Relaxed structures: amorphous Ti85Ta8Hf7 oxide

A learned potential made each cell by melting and quenching, and DFT then relaxed it at 0 K.

A cell of the glass, with its volume free (Hf3O67Ta2Ti28), relaxed in r2SCAN+rVV10:
100
Lattice="10.4299 0 0 0 10.4299 0 0 0 10.4299" pbc="T T T"
O 5.238 3.659 0.064
O 3.858 9.209 0.058
O 9.724 4.388 0.426
O 1.961 4.181 0.628
Ti 5.333 5.621 0.586
Ti 2.38 2.427 0.952
O 1.608 7.238 1.057
O 3.734 5.866 1.173
O 5.972 7.261 1.191
Ti 5.262 9.105 1.185
O 7.616 3.256 1.281
O 8.298 8.553 1.542
O 5.801 0.435 1.607
O 9.91 0.457 1.59
Ti 5.906 2.791 1.86
Ti 2.058 5.769 1.952
O 3.902 2.395 2.143
Ti 9.115 4.383 2.206
O 7.97 5.829 2.253
O 5.693 4.578 2.387
O 1.534 1.986 2.662
O 3.852 9.518 2.651
O 0.283 5.214 2.909
O 9.435 2.693 3.138
Ti 10.254 1.159 3.215
Ti 8.162 8.433 3.221
O 2.817 4.471 3.306
O 6.159 8.953 3.266
Ti 5.347 0.395 3.474
O 6.225 2.005 3.467
O 2.554 6.989 3.484
O 1.12 9.796 3.496
Ti 6.703 5.456 3.712
Ti 2.644 8.79 3.796
O 8.559 10.134 3.847
Ti 2.889 2.615 3.889
O 9.804 7.698 3.878
O 8.458 4.799 4.28
O 4.979 6.404 4.256
O 3.846 1.075 4.55
O 7.348 7.19 4.623
Ti 3.323 5.469 4.781
Ti 10.207 5.507 4.781
Ti 5.584 8.026 4.838
Ti 0.01 9.113 4.864
O 6.339 4.198 5.028
O 10.173 0.692 5.244
O 3.999 8.971 5.224
O 6.169 10.412 5.302
O 1.667 2.466 5.366
O 3.74 3.781 5.407
O 1.542 5.503 5.461
O 1.506 8.431 5.603
Ti 7.928 0.33 5.705
O 9.868 4.022 5.913
Ti 7.847 3.937 5.981
O 8.861 9.065 6.133
O 8.247 2.081 6.167
O 9.855 6.653 6.222
Ti 4.184 0.212 6.407
Hf 0.001 2.213 6.648
O 3.5 6.489 6.604
Ti 7.978 7.14 6.655
O 5.984 7.729 6.666
Ti 3.002 2.778 6.872
O 4.803 1.879 7.02
O 7.663 5.455 6.976
Hf 1.397 6.875 7.05
O 2.628 0.735 7.165
O 7.548 0.032 7.63
O 1.424 3.11 7.867
Ta 4.422 7.545 7.908
O 4.479 9.549 7.899
O 10.192 0.682 8.02
O 0.248 8.26 8.031
Ti 9.356 9.468 7.993
O 3.784 3.906 8.106
O 6.945 3.43 8.237
O 8.067 7.776 8.306
O 9.519 3.631 8.534
O 2.611 7.958 8.503
Ta 5.268 2.886 8.735
O 1.097 5.805 8.814
O 5.05 6.459 9.22
Ti 2.899 10.155 9.287
Ti 7.18 0.279 9.396
Ti 0.655 4.06 9.407
O 5.63 1.186 9.462
O 8.884 9.65 9.765
O 8.377 1.658 9.929
Ti 8.148 3.789 9.855
Ti 0.897 7.71 9.891
O 3.111 1.409 9.97
O 1.218 9.751 9.976
O 7.33 5.443 10.087
O 6.438 9.107 10.066
Ti 10.042 0.739 10.269
O 0.726 2.192 10.322
O 9.753 7.161 10.323
Hf 7.78 7.468 10.349

A cell of the glass, with its volume free (HfO68Ta4Ti28), relaxed in r2SCAN+rVV10:
101
Lattice="10.6509 0 0 0 10.6509 0 0 0 10.6509" pbc="T T T"
Ti 8.026 4.954 0.067
O 8.31 0.31 0.183
Ti 6.791 1.48 0.322
Ti 3.142 2.115 0.316
O 4.923 6.311 0.332
O 5.007 9.359 0.26
Ta 10.484 0.812 0.376
O 7.984 6.915 0.355
O 3.353 3.938 0.593
O 4.785 1.574 0.747
O 9.661 4.722 0.666
Ti 0.811 4.611 0.853
Ti 4.276 7.845 0.945
O 10.072 8.303 1.055
Ti 1.332 8.443 1.122
O 1.268 10.203 1.073
O 0.487 2.506 1.319
Ti 4.747 4.802 1.488
O 1.212 6.379 1.469
O 6.863 5.036 1.596
O 7.742 8.984 1.835
O 9.818 0.248 2.155
O 2.907 8.172 2.242
O 6.399 0.716 2.302
Hf 7.324 6.962 2.306
O 2.895 1.809 2.359
O 5.531 7.862 2.439
O 8.139 2.424 2.591
O 5.403 3.329 2.628
O 1.579 4.35 2.688
O 3.814 5.684 2.661
Ti 9.711 8.997 2.83
Ti 4.731 1.594 2.882
Ti 6.063 9.639 2.858
Ti 1.371 2.64 3.059
O 4.239 10.208 3.089
Ti 2.074 6.308 3.206
O 0.791 8.609 3.151
Ti 7.311 3.908 3.376
O 8.957 7.344 3.493
Ti 8.994 1.21 3.626
O 9.063 4.59 3.649
O 6.762 5.808 3.927
O 10.578 1.923 4.103
Ta 2.73 9.258 4.06
O 9.016 9.98 4.224
O 0.707 5.931 4.424
O 6.553 9.38 4.55
Ti 9.632 5.957 4.607
O 2.649 7.46 4.571
O 4.931 1.678 4.746
O 1.491 10.541 4.747
O 2.165 2.705 4.788
O 6.821 3.49 5.009
O 4.174 4.554 5.06
O 8.02 1.14 5.312
Ti 5.671 5.494 5.372
O 5.074 7.171 5.488
O 3.81 9.528 5.589
Ti 1.15 1.381 5.769
Ti 8.118 9.764 5.917
Ti 6.332 1.719 6.031
Ti 3.61 3.131 6.015
Ti 5.363 8.794 6.2
O 9.737 8.768 6.228
O 9.136 5.974 6.411
O 10.486 2.542 6.576
O 2.789 1.424 6.71
O 7.287 8.17 6.692
O 6.191 10.615 6.755
O 5.268 2.9 7.053
O 6.483 5.47 7.058
O 2.714 4.029 7.283
O 0.659 0.391 7.561
O 7.681 2.567 7.589
Ti 8.076 6.705 7.579
O 8.785 10.57 7.556
Ta 9.355 1.721 7.794
O 1.402 8.405 7.826
Ti 10.413 9.196 7.822
O 4.82 8.406 7.971
Ti 6.442 3.984 8.281
Ti 2.39 0.874 8.446
O 3.167 6.277 8.521
Ti 2.991 8.034 8.574
O 9.215 7.839 8.752
O 7.911 5.242 8.913
O 3.451 10.166 8.853
Ti 3.102 4.5 8.969
O 3.389 2.348 9.146
O 5.029 4.391 9.21
Ti 5.419 9.875 9.187
O 6.137 0.875 9.413
O 7.021 8.993 9.409
O 9.849 2.026 9.549
O 10.199 9.88 9.749
O 1.404 4.527 9.832
O 1.567 1.2 10.109
O 7.201 3.175 10.378
O 2.661 8.05 10.423
Ta 8.569 8.85 10.427

A cell of the glass, with its volume free (Hf3O67Ta2Ti28), relaxed in r2SCAN+rVV10:
100
Lattice="10.4443 0 0 0 10.4443 0 0 0 10.4443" pbc="T T T"
O 5.015 2.212 0.217
O 0.803 8.978 0.445
Ta 7.721 4.639 0.547
Ti 10.123 7.521 0.48
O 5.714 9.841 0.573
O 4.114 7.487 0.756
O 2.038 1.163 0.972
O 8.535 8.264 1.045
O 7.99 0.526 1.066
O 6.008 5.295 1.075
O 2.673 5.115 1.233
Ti 0.91 2.911 1.386
Ti 4.79 0.91 1.455
O 9.853 1.961 1.547
O 7.689 3.123 1.742
Ti 7.301 9.315 1.745
O 8.154 5.659 2.207
O 0.129 6.774 2.151
O 3.623 9.882 2.163
O 0.359 4.373 2.377
O 6.117 7.968 2.511
O 6.204 1.016 2.657
Ti 8.172 1.624 2.742
Ti 6.275 6.091 2.727
Ti 4.068 8.108 2.694
Ti 2.094 0.473 2.83
O 4.008 1.934 2.831
Ti 1.708 5.558 2.763
O 0.596 10.02 2.9
O 1.488 2.231 3.173
O 2.409 7.405 3.156
O 8.054 9.969 3.317
O 4.564 6.226 3.42
Ti 9.438 6.035 3.612
O 5.786 4.174 3.808
O 2.643 4.363 3.952
O 9.453 1.528 4.081
Ta 5.382 2.036 4.208
O 9.126 7.733 4.311
O 7.264 6.216 4.443
Hf 9.77 9.765 4.425
O 7.264 2.476 4.481
O 4.065 8.616 4.504
O 8.989 4.414 4.597
O 0.737 6.018 4.596
O 2.581 0.654 4.669
Ti 4.247 4.946 4.827
Ti 2.2 2.607 4.874
Ti 2.443 7.741 5.112
Ti 7.197 4.422 5.158
O 1.079 8.936 5.17
O 5.388 0.531 5.315
O 4.079 2.994 5.333
O 0.685 3.418 5.57
Ti 9.371 2.545 5.718
O 3.197 6.125 5.756
Ti 7.737 7.663 5.761
O 0.021 0.557 5.955
Ti 1.807 0.014 6.328
O 5.644 5.067 6.251
O 5.976 7.961 6.266
Ti 4.924 9.47 6.273
Ti 1.139 5.352 6.407
O 8.709 9.101 6.369
O 8.132 1.21 6.55
O 7.967 3.637 6.715
O 3.117 9.033 6.677
O 2.141 1.726 6.776
O 1.41 7.148 6.957
O 7.844 6.458 7.058
O 10.178 5.203 7.527
O 2.181 4.319 7.559
Hf 9.475 0.047 7.725
O 10.032 2.25 7.655
Ti 7.44 2.296 7.935
O 5.654 2.48 7.932
Hf 5.757 6.198 8.001
O 1.068 9.705 8.024
O 5.226 9.9 7.99
Ti 1.284 2.91 8.268
Ti 2.204 8.034 8.341
O 3.985 7.271 8.515
Ti 8.994 6.107 8.583
O 7.936 0.679 8.921
O 9.598 7.733 9.005
O 2.82 2.093 9.071
Ti 4.381 2.961 9.145
O 7.2 5.307 9.146
O 4.469 4.867 9.213
O 6.364 7.772 9.157
Ti 5.029 8.864 9.531
O 3.086 9.461 9.534
O 10.349 0.676 9.601
O 8.105 3.084 9.649
O 1.754 6.831 9.699
O 0.761 3.313 10.037
Ti 1.587 10.362 10.087
Ti 3.365 6.118 10.305
Ti 8.913 1.545 10.352
O 9.35 5.619 10.4

A cell of the glass, with its volume free (Hf3O67Ta2Ti28), relaxed in r2SCAN+rVV10:
100
Lattice="10.5086 0 0 0 10.5086 0 0 0 10.5086" pbc="T T T"
O 9.32 0.75 0.082
O 1.599 1.398 0.174
O 2.396 6.416 0.154
O 10.113 4.328 0.269
Ta 10.406 2.341 0.625
O 4.98 5.664 0.627
O 7.966 9.001 0.632
O 6.046 1.332 0.694
O 9.564 6.614 0.807
Ti 6.573 7.913 0.752
Ti 8.429 5.022 1.17
O 0.92 8.419 1.242
O 3.537 3.312 1.303
Ti 1.878 10.196 1.486
O 3.614 0.639 1.584
Hf 3.25 5.279 1.59
O 5.329 8.909 1.723
Ti 9 10.094 1.693
O 8.902 3.046 1.794
O 7.291 6.586 1.763
O 0.246 0.383 2.008
Ti 5.255 0.439 2.122
O 0.965 2.98 2.139
Ti 10.477 7.107 2.22
O 1.251 5.568 2.459
O 7.804 0.594 2.559
O 7.071 4.383 2.77
O 3.39 6.838 2.939
O 9.36 8.556 2.922
Ti 0.058 4.122 3.125
O 9.297 5.625 3.054
O 2.591 9.429 3.07
O 5.478 2.069 3.242
Hf 7.594 2.494 3.303
Ti 4.58 8.147 3.437
O 3.438 4.509 3.678
Ti 7.425 6.036 3.675
O 5.906 7.066 3.881
O 5.101 9.991 3.95
O 1.043 7.373 4.222
Ti 4.154 2.855 4.309
O 9.362 3.167 4.295
O 2.475 2.081 4.39
Ti 2.226 5.856 4.366
O 0.404 9.998 4.581
Ti 1.847 9.026 4.668
O 0.896 4.545 4.774
Ti 9.483 8.798 4.835
O 8.241 7.268 5.036
O 8.386 10.152 5.094
O 3.729 8.179 5.233
O 7.326 2.109 5.306
O 7.36 5.037 5.35
O 5.117 3.725 5.632
Ti 4.58 10.085 5.734
O 4.364 1.332 5.761
Ti 10.223 3.487 5.958
Ti 2.245 1.511 6.084
O 2.608 10.162 6.089
O 0.435 1.923 6.174
O 2.725 5.93 6.195
Ti 7.671 0.634 6.415
O 10.438 8.253 6.436
O 6.28 10.01 6.527
Ta 6.707 3.569 6.607
Ti 7.401 6.552 6.595
O 5.685 7.269 6.845
O 2.919 3.02 7.005
O 8.771 3.578 7.126
Ti 3.789 7.204 7.161
O 0.675 4.483 7.387
O 9.011 0.465 7.632
O 7.945 8.315 7.583
O 8.829 6.102 7.666
O 4.377 9.162 7.681
O 6.639 2.018 7.772
Ti 2.52 4.521 7.78
O 6.494 5.037 7.76
Ti 9.756 7.847 7.998
O 1.513 0.552 8.113
O 2.363 8.02 8.219
Ti 6.252 8.763 8.183
O 4.015 5.74 8.336
Ti 2.84 9.906 8.58
Ti 10.264 0.537 8.843
Hf 9.728 4.624 8.781
O 0.27 6.538 9
O 3.997 0.967 9.206
O 10.237 2.515 9.166
O 10.42 9.142 9.187
O 6.441 10.21 9.194
Ti 5.781 1.399 9.411
O 2.314 3.834 9.497
O 6.128 7.431 9.531
O 5.065 3.343 9.566
Ti 5.614 5.074 9.559
Ti 1.437 7.683 9.979
O 7.579 4.803 10.087
Ti 3.176 2.478 10.32
O 2.541 9.415 10.296

A cell of the glass, with its volume free (HfO68Ta4Ti28), relaxed in r2SCAN+rVV10:
101
Lattice="10.6266 0 0 0 10.6266 0 0 0 10.6266" pbc="T T T"
O 8.231 7.212 0.168
O 9.367 1.984 0.326
Ti 2.981 3.211 0.324
O 3.175 5.124 0.341
Ti 10.212 6.669 0.432
Ti 7.244 8.828 0.36
O 10.601 8.439 0.495
O 6.657 1.522 0.576
O 9.27 4.83 0.627
Ta 7.334 5.349 0.608
Ta 3.822 9.416 0.558
O 2.026 10.415 0.843
Ta 10.504 3.261 0.987
O 3.289 7.774 1.084
O 8.222 10.153 1.211
O 1.581 2.35 1.434
O 4.244 2.459 1.418
O 6.591 3.945 1.585
O 0.829 5.928 1.696
O 6.34 8.407 1.932
Ti 2.974 6.074 2.024
Ti 5.885 2.322 2.05
O 4.204 10.306 2.192
Ti 1.384 0.564 2.515
O 7.665 6.127 2.474
O 10.241 0.892 2.636
O 10.369 3.771 2.848
O 4.794 6.292 2.81
Ti 8.469 0.393 2.864
O 3.147 4.447 2.854
O 1.333 9.39 2.969
O 6.356 0.724 3.281
Ta 6.45 7.151 3.417
O 8.136 2.168 3.649
Ti 0.436 5.572 3.609
O 2.203 6.754 3.607
Ti 4.906 10.142 3.878
O 5.584 3.181 3.96
O 2.118 1.219 4.088
Ti 4.516 4.697 4.085
O 8.523 9.946 4.255
Ti 9.459 3.226 4.45
Ti 1.624 8.403 4.392
O 10.58 7.179 4.489
O 5.996 8.84 4.51
O 9.33 5.077 4.653
O 3.281 9.531 4.745
O 1.266 4.664 4.861
O 7.806 7.347 4.949
O 5.777 5.97 4.96
O 4.678 0.914 5.134
Hf 6.573 1.885 5.224
O 0.563 9.485 5.417
O 10.544 2.306 5.484
Ti 2.877 0.586 5.572
O 3.677 4.707 5.631
Ti 7.762 9.121 5.758
Ti 9.445 6.514 5.888
O 8.208 2.918 6.038
Ti 2.156 5.556 6.234
O 2.439 7.42 6.268
O 6.841 0.071 6.416
Ti 6.379 6.519 6.644
O 9.259 8.323 6.686
O 7.93 5.595 6.945
O 0.18 5.842 6.9
O 9.501 0.34 7.03
O 5.925 2.982 6.985
O 3.218 1.891 7.051
Ti 9.678 2.135 7.135
Ti 0.033 9.57 7.099
O 1.917 10.463 7.108
O 6.708 8.255 7.221
O 4.402 9.377 7.424
O 5.403 5.691 7.844
O 0.743 2.55 7.91
Ti 7.563 3.89 7.873
O 2.245 4.796 7.892
Ti 2.867 8.422 7.852
O 9.453 3.934 8.061
Ti 5.983 9.921 8.087
Ti 4.588 2.418 8.173
Ti 1.843 1.239 8.393
O 0.945 8.5 8.403
O 8.047 2.018 8.506
Ti 0.501 4.683 8.489
O 5.468 0.95 8.705
O 3.448 7.111 8.891
O 0.339 0.298 9.237
O 7.643 9.953 9.363
O 4.464 3.752 9.451
O 7.264 4.414 9.534
Ti 4.412 5.664 9.494
O 0.191 6.197 9.504
O 2.863 9.623 9.47
O 2.989 1.844 9.65
Ti 7.951 1.062 10.052
Ti 1.005 9.507 10.085
O 1.014 3.824 10.199
O 5.458 9.19 10.159
O 5.721 6.227 10.614

A cell of the glass, with its volume free (Hf3O67Ta2Ti28), relaxed in r2SCAN+rVV10:
100
Lattice="10.4105 0 0 0 10.4105 0 0 0 10.4105" pbc="T T T"
O 1.69 1.028 0.145
O 6.68 1.615 0.078
Hf 2.04 6.87 0.186
O 5.763 4.025 0.299
Ti 4.809 2.353 0.371
O 0.65 4.225 0.508
O 7.174 9.563 0.599
O 4.198 0.424 0.669
O 4.081 7.488 0.735
O 9.298 2.526 0.829
Ti 4.969 5.688 0.83
O 3.088 5.279 1.119
O 8.979 7.482 1.283
O 6.52 6.571 1.457
Ti 7.601 2.088 1.6
O 3.394 2.716 1.629
Ti 8.361 5.846 1.579
Ti 2.528 1.069 1.837
O 1.254 7.241 1.947
Ti 8.317 9.132 1.911
Ti 0.197 3.433 2.191
O 7.513 3.92 2.184
O 5.789 2.1 2.337
O 8.26 0.646 2.542
O 2.598 9.568 2.524
O 0.907 1.53 2.561
O 9.712 4.979 2.603
O 5 5.252 2.701
O 10.119 9.473 2.755
Ti 3.191 4.627 2.886
O 7.244 8.464 3.229
Ti 6.086 6.708 3.404
Ti 0.978 8.282 3.354
O 1.561 3.795 3.479
O 3.494 1.152 3.642
O 9.32 2.718 3.592
O 7.78 6.013 3.691
Ti 8.099 4.066 3.921
Hf 9.942 0.773 3.989
Ti 5.188 1.935 3.999
O 4.837 7.982 4.044
Ta 3.804 9.654 4.047
O 5.639 0.044 4.076
O 2.873 5.895 4.075
O 10.239 7.303 4.417
O 3.894 3.467 4.46
O 6.459 3.475 4.526
O 2.513 8.284 4.743
Ti 7.057 9.429 4.978
O 0.918 10.032 5.005
O 5.474 5.837 5.09
O 8.591 10.207 5.123
Ti 2.008 3.46 5.397
Ti 8.933 6.68 5.457
O 0.627 2.26 5.556
O 8.867 4.814 5.621
Ti 3.638 6.819 5.575
Ti 5.147 4.19 5.751
O 7.376 7.679 5.762
O 3.551 10.177 5.909
O 5.376 1.871 6.001
O 8.21 2.241 6.085
O 1.026 4.694 6.266
Ti 1.79 9.325 6.414
O 3.583 5.11 6.515
O 6.269 9.688 6.622
Hf 9.741 3.343 6.81
O 3.056 2.725 6.892
O 1.988 7.431 6.864
O 4.664 7.57 6.861
O 9.711 7.084 7.093
Ti 3.988 1.181 7.196
Ti 6.961 2.066 7.372
Ti 6.307 8.03 7.462
O 5.692 3.867 7.558
O 0.243 9.524 7.59
Ti 0.878 6.127 7.705
O 2.362 0.28 7.88
O 7.08 6.247 7.988
O 7.882 0.8 8.291
O 7.997 3.416 8.341
O 10.161 4.703 8.305
Ti 3.752 4.5 8.382
O 5.327 1.148 8.456
O 10.401 2.158 8.547
O 7.801 8.672 8.627
Ti 9.596 8.42 8.695
Ti 6.807 4.839 8.935
O 2.299 5.564 8.893
O 5.321 8.991 9.037
Ta 0.788 0.511 9.054
O 4.91 5.658 9.232
O 3.725 3.03 9.432
O 0.352 7.081 9.366
Ti 6.753 10.326 9.387
Ti 9.71 3.727 9.839
O 2.37 8.762 9.8
O 9.946 9.764 9.945
O 8.341 5.043 10.281
Ti 4.033 9.125 10.327
